Relaxed crystal structures

Cu2ZnSnO4 (I-42m), relaxed in r2SCAN+rVV10:
{"group": "I-42m", "cell": {"a": 5.675, "c": 5.781}, "sites": [["Cu", "4d", 0, 0.5, 0.25], ["Zn", "2a", 0, 0, 0], ["Sn", "2b", 0, 0, 0.5], ["O", "8i", 0.1761, 0.1761, 0.2494]]}

Cu2ZnSnO4 (C2/m), relaxed in r2SCAN+rVV10:
{"group": "I2/m", "cell": {"a": 5.422, "b": 3.147, "c": 12.024, "beta": 106.7}, "sites": [["Zn", "2a", 0, 0, 0], ["Sn", "2c", 0, 0, 0.5], ["Cu", "4i", 0.5192, 0, 0.2544], ["O", "4i", 0.4047, 0, 0.0944], ["O", "4i", 0.6178, 0, 0.413]]}

Cu2ZnSnO4 (C2/c), relaxed in r2SCAN+rVV10:
{"group": "C2/c", "cell": {"a": 12.083, "b": 6.286, "c": 5.406, "beta": 107.33}, "sites": [["Zn", "4e", 0, 0.1176, 0.25], ["Sn", "4e", 0, 0.6331, 0.25], ["Cu", "8f", 0.2488, 0.1238, 0.7495], ["O", "8f", 0.0907, 0.1301, 0.6424], ["O", "8f", 0.0914, 0.6158, 0.6424]]}

Cu2ZnSnO4 (Cmcm), relaxed in r2SCAN+rVV10:
{"group": "Cmcm", "cell": {"a": 3.152, "b": 15.109, "c": 8.124}, "sites": [["Sn", "4a", 0, 0, 0], ["Zn", "4c", 0, 0.3738, 0.25], ["Cu", "8f", 0, 0.2987, 0.5998], ["O", "4c", 0, -0.0223, 0.25], ["O", "8f", 0, 0.5899, 0.4983], ["O", "4c", 0, 0.7926, 0.25]]}

Cu2ZnSnO4 (P21), relaxed in r2SCAN+rVV10:
{"group": "P2_1", "cell": {"a": 6.245, "b": 8.561, "c": 7.513, "beta": 102.03}, "sites": [["Sn", "2a", 0.7408, 0, -0.0002], ["Zn", "2a", 0.2566, 0.0015, 0.0007], ["Sn", "2a", 0.0579, 0.7501, 0.2285], ["Zn", "2a", 0.5577, 0.7506, 0.2336], ["O", "2a", 0.2514, 0.7407, 0.0374], ["O", "2a", 0.7679, 0.7595, 0.0374], ["O", "2a", 0.0477, 0.5098, 0.1868], ["O", "2a", 0.0464, 0.9904, 0.1863], ["O", "2a", 0.5488, 0.5114, 0.1869], ["O", "2a", 0.5456, -0.0103, 0.1876], ["O", "2a", 0.3486, 0.7517, 0.4164], ["O", "2a", 0.859, 0.7491, 0.4148], ["Cu", "2a", 0.3973, 0.6029, 0.6011], ["Cu", "2a", 0.3954, 0.8986, 0.602], ["Cu", "2a", 0.9024, 0.6026, 0.5996], ["Cu", "2a", 0.9043, 0.8968, 0.5993]]}

Cu2ZnSnO4 (Pbcn), relaxed in r2SCAN+rVV10:
{"group": "Pbcn", "cell": {"a": 11.534, "b": 6.285, "c": 5.408}, "sites": [["Zn", "4c", 0, 0.1176, 0.25], ["Sn", "4c", 0, 0.6332, 0.25], ["Cu", "8d", 0.2488, 0.1238, 0.5829], ["O", "8d", 0.0907, 0.13, 0.5824], ["O", "8d", 0.0914, 0.6158, 0.5815]]}

Cu2ZnSnO4 (P2/c), relaxed in r2SCAN+rVV10:
{"group": "P2/c", "cell": {"a": 6.046, "b": 6.283, "c": 5.407, "beta": 107.31}, "sites": [["Zn", "2e", 0, 0.117, 0.25], ["Sn", "2e", 0, 0.6342, 0.25], ["Cu", "2f", 0.5, 0.1338, 0.75], ["Cu", "2f", 0.5, 0.6149, 0.75], ["O", "4g", 0.183, 0.1297, 0.6437], ["O", "4g", 0.1814, 0.6163, 0.6424]]}
